Relaxed structures: Zr2GeAs3

In Zr2GeAs3, every As atom was replaced by P or Sb. Each began in the structure of Zr2GeAs3, and the atoms and the lattice relaxed within its symmetry.

Zr2GeP3 (P-4m2), relaxed in PBEsol:
{"group": "P-4m2", "cell": {"a": 3.546, "c": 8.022}, "sites": [["Ge", "1a", 0, 0, 0], ["P", "1b", 0.5, 0.5, 0], ["P", "2g", 0, 0.5, 0.6124], ["Zr", "2g", 0, 0.5, 0.2714]]}

Zr2GeSb3 (P-4m2), relaxed in PBEsol:
{"group": "P-4m2", "cell": {"a": 3.915, "c": 8.605}, "sites": [["Ge", "1a", 0, 0, 0], ["Sb", "1b", 0.5, 0.5, 0], ["Sb", "2g", 0, 0.5, 0.6139], ["Zr", "2g", 0, 0.5, 0.2568]]}

Zr2GeP3 (P-4m2), held on the lattice of Zr2GeAs3, relaxed in r2SCAN:
{"group": "P-4m2", "cell": {"a": 3.716, "c": 8.277}, "sites": [["Ge", "1a", 0, 0, 0], ["P", "1b", 0.5, 0.5, 0], ["P", "2g", 0, 0.5, 0.6195], ["Zr", "2g", 0, 0.5, 0.2754]]}

Zr2GeP3 (P-4m2), held on the lattice of Zr2GeAs3, relaxed in PBEsol:
{"group": "P-4m2", "cell": {"a": 3.679, "c": 8.19}, "sites": [["Ge", "1a", 0, 0, 0], ["P", "1b", 0.5, 0.5, 0], ["P", "2g", 0, 0.5, 0.6177], ["Zr", "2g", 0, 0.5, 0.2736]]}
